Relaxed point defects in Ta3W5 (Im-3m)

Each is one defect in a periodic cell, named by the atoms that it adds and removes. Nearby atoms may have rearranged, and its site needn't be the most stable one. Unless it was free, the lattice is the bulk crystal's, which may come from another functional.

One interstitial Be atom (BeTa24W40), relaxed in r2SCAN with the lattice free:
65
Lattice="6.4234 6.4235 -6.4891 6.4235 6.4234 6.4891 6.4235 -6.4235 6.4891" pbc="T T T"
W 6.425 6.423 -6.421
Ta 6.425 6.423 -3.324
W 4.783 4.781 -1.697
W 8.068 4.781 -1.697
W 8.068 8.065 -1.697
W 1.643 1.641 -1.56
W 11.208 1.641 -1.56
W 11.208 11.205 -1.56
W 6.425 6.423 -0.475
Ta 3.234 -0.001 0.016
Ta 9.616 -0.001 0.016
Ta 3.216 3.214 -0.002
Ta 6.425 3.232 -0.016
Ta 9.634 3.214 -0.002
Ta 12.849 3.232 0.016
Ta 9.616 6.423 -0.016
Ta 9.634 9.632 -0.002
Ta 12.849 9.614 0.016
W 1.623 1.62 1.617
W 4.833 1.617 1.618
W 8.018 1.617 1.618
W 11.228 1.62 1.617
W 4.825 4.823 1.636
W 8.025 4.823 1.636
W 11.231 4.83 1.618
Be 6.425 6.423 1.565
W 8.025 8.023 1.636
W 11.231 8.016 1.618
W 11.228 11.225 1.617
Ta 3.233 -0.001 3.218
Ta 6.425 -0.001 3.239
Ta 9.617 -0.001 3.218
W 3.217 3.215 3.24
W 9.633 3.215 3.24
Ta 12.849 3.231 3.218
Ta 12.849 6.423 3.239
W 9.633 9.631 3.24
Ta 12.849 9.615 3.218
Ta 6.425 -3.226 3.259
Ta 6.425 3.225 3.26
Ta 9.623 6.423 3.26
Ta 6.425 6.423 3.647
W 11.207 1.642 4.792
W 4.823 -1.601 4.863
W 8.027 -1.601 4.863
W 4.823 1.6 4.863
W 8.027 1.6 4.863
W 8.067 4.782 4.929
W 11.248 4.821 4.863
W 14.449 4.821 4.863
W 11.248 8.025 4.863
W 14.449 8.025 4.863
W 6.425 -0.001 6.485
Ta 9.658 -0.001 6.473
Ta 9.64 3.208 6.487
Ta 12.849 3.19 6.473
W 12.849 6.423 6.485
W 8.043 -1.593 8.107
W 8.043 1.592 8.107
W 11.249 1.6 8.125
W 8.046 4.802 8.106
W 11.256 4.805 8.107
W 14.442 4.805 8.107
Ta 9.651 -0.001 9.749
W 9.641 3.208 9.73
